Relaxed surfaces of Sr2SnS4 (Ama2)

Miller indices refer to the conventional cell with roughly a = 10.0 Å, b = 10.3 Å, c = 7.2 Å. A slab's termination, or an adsorbate's site, needn't be the most stable one. Unless it was free, the lattice is the bulk crystal's, which may come from another functional.

A (100) slab with H added as an adsorbate (1 H, 16 S, 4 Sn and 8 Sr atoms, net moment 1 μB), relaxed in r2SCAN+rVV10 with the first 15 atoms held:
29
Lattice="7.2688 0 0 0 10.312 0 0 0 25.3806" pbc="T T F"
Sr 7.255 10.179 6.81
S 1.074 2.569 7
S 5.311 7.997 7.109
S 2.389 5.857 8.697
Sn 3.602 7.92 8.792
Sn 6.971 2.823 8.949
S 5.295 4.486 8.921
S 1.869 9.611 8.906
S 5.725 0.734 8.974
Sr 3.226 2.176 9.03
Sr 7.047 6.849 9.321
S 1.071 2.808 10.928
S 4.8 7.961 10.912
Sr 3.511 5.215 11.416
Sr 7.146 10.253 11.465
S 4.574 2.054 11.961
S 1.236 7.523 11.971
Sr 3.382 8.869 13.416
Sr 6.781 3.128 13.645
S 5.43 5.752 13.607
S 1.494 0.763 13.996
Sn 3.255 2.352 13.97
S 2.055 4.467 13.972
Sn 0.352 7.039 14.246
S 6.135 9.2 14.275
H 6.654 9.971 15.243
S 4.768 2.518 15.804
S 2.227 7.719 15.809
Sr 3.886 5.381 15.936

A (100) slab with H added as an adsorbate (1 H, 16 S, 4 Sn and 8 Sr atoms, net moment 1 μB), relaxed in r2SCAN+rVV10 with the first 15 atoms held:
29
Lattice="7.2688 0 0 0 10.312 0 0 0 25.3806" pbc="T T F"
Sr 7.255 10.179 6.81
S 1.074 2.569 7
S 5.311 7.997 7.109
S 2.389 5.857 8.697
Sn 3.602 7.92 8.792
Sn 6.971 2.823 8.949
S 5.295 4.486 8.921
S 1.869 9.611 8.906
S 5.725 0.734 8.974
Sr 3.226 2.176 9.03
Sr 7.047 6.849 9.321
S 1.071 2.808 10.928
S 4.8 7.961 10.912
Sr 3.511 5.215 11.416
Sr 7.146 10.253 11.465
S 1.21 7.512 11.95
S 4.796 2.355 12.095
Sr 3.508 8.679 13.464
S 1.669 0.794 13.647
Sr 7.047 3.368 13.699
S 5.538 6.035 13.882
S 2.414 4.374 14.093
Sn 0.047 7.646 14.089
S 6.063 9.677 14.236
Sn 3.796 2.308 14.367
H 1.332 0.27 14.842
S 1.802 7.681 15.726
S 5.392 3.094 16.122
Sr 3.859 5.528 16.153

A (100) slab (16 S, 4 Sn and 8 Sr atoms), relaxed in r2SCAN+rVV10 with the first 15 atoms held:
28
Lattice="7.2688 0 0 0 10.312 0 0 0 25.3806" pbc="T T F"
Sr 7.255 10.179 6.81
S 1.074 2.569 7
S 5.311 7.997 7.109
S 2.389 5.857 8.697
Sn 3.602 7.92 8.792
Sn 6.971 2.823 8.949
S 5.295 4.486 8.921
S 1.869 9.611 8.906
S 5.725 0.734 8.974
Sr 3.226 2.176 9.03
Sr 7.047 6.849 9.321
S 1.071 2.808 10.928
S 4.8 7.961 10.912
Sr 3.511 5.215 11.416
Sr 7.146 10.253 11.465
S 4.705 2.364 11.951
S 1.169 7.506 11.964
Sr 3.414 8.616 13.563
S 1.662 0.668 13.948
Sn 3.33 2.337 13.925
Sr 6.857 2.964 13.853
S 2.076 4.422 13.901
S 5.489 5.867 13.975
Sn 7.236 7.542 14.082
S 6.026 9.606 14.182
S 1.669 7.472 15.771
S 4.701 2.593 15.874
Sr 3.606 5.288 16.065

A (100) slab with H added as an adsorbate (1 H, 16 S, 4 Sn and 8 Sr atoms, net moment 1 μB), relaxed in HSE06+D4 with the first 15 atoms held:
29
Lattice="7.2688 0 0 0 10.312 0 0 0 25.3806" pbc="T T F"
Sr 7.255 10.179 6.81
S 1.074 2.569 7
S 5.311 7.997 7.109
S 2.389 5.857 8.697
Sn 3.602 7.92 8.792
Sn 6.971 2.823 8.949
S 5.295 4.486 8.921
S 1.869 9.611 8.906
S 5.725 0.734 8.974
Sr 3.226 2.176 9.03
Sr 7.047 6.849 9.321
S 1.071 2.808 10.928
S 4.8 7.961 10.912
Sr 3.511 5.215 11.416
Sr 7.146 10.253 11.465
S 1.235 7.541 11.935
S 4.554 2.041 11.958
Sr 3.356 8.92 13.35
Sr 6.771 3.107 13.624
S 5.46 5.713 13.567
Sn 3.231 2.361 13.942
S 2.041 4.468 13.925
S 1.476 0.773 13.984
Sn 0.349 7.043 14.191
S 6.116 9.192 14.205
H 6.585 9.951 15.205
S 2.238 7.727 15.724
S 4.74 2.536 15.767
Sr 3.88 5.394 15.862

A (100) slab (16 S, 4 Sn and 8 Sr atoms), relaxed in HSE06+D4 with the first 15 atoms held:
28
Lattice="7.2688 0 0 0 10.312 0 0 0 25.3806" pbc="T T F"
Sr 7.255 10.179 6.81
S 1.074 2.569 7
S 5.311 7.997 7.109
S 2.389 5.857 8.697
Sn 3.602 7.92 8.792
Sn 6.971 2.823 8.949
S 5.295 4.486 8.921
S 1.869 9.611 8.906
S 5.725 0.734 8.974
Sr 3.226 2.176 9.03
Sr 7.047 6.849 9.321
S 1.071 2.808 10.928
S 4.8 7.961 10.912
Sr 3.511 5.215 11.416
Sr 7.146 10.253 11.465
S 4.683 2.35 11.932
S 1.168 7.523 11.938
Sr 3.394 8.668 13.517
Sr 6.844 3.007 13.8
S 1.639 0.69 13.94
Sn 3.312 2.343 13.893
S 2.078 4.427 13.87
S 5.531 5.83 13.93
Sn 7.238 7.532 14.042
S 6.02 9.578 14.149
S 1.689 7.471 15.703
S 4.695 2.598 15.821
Sr 3.629 5.301 16
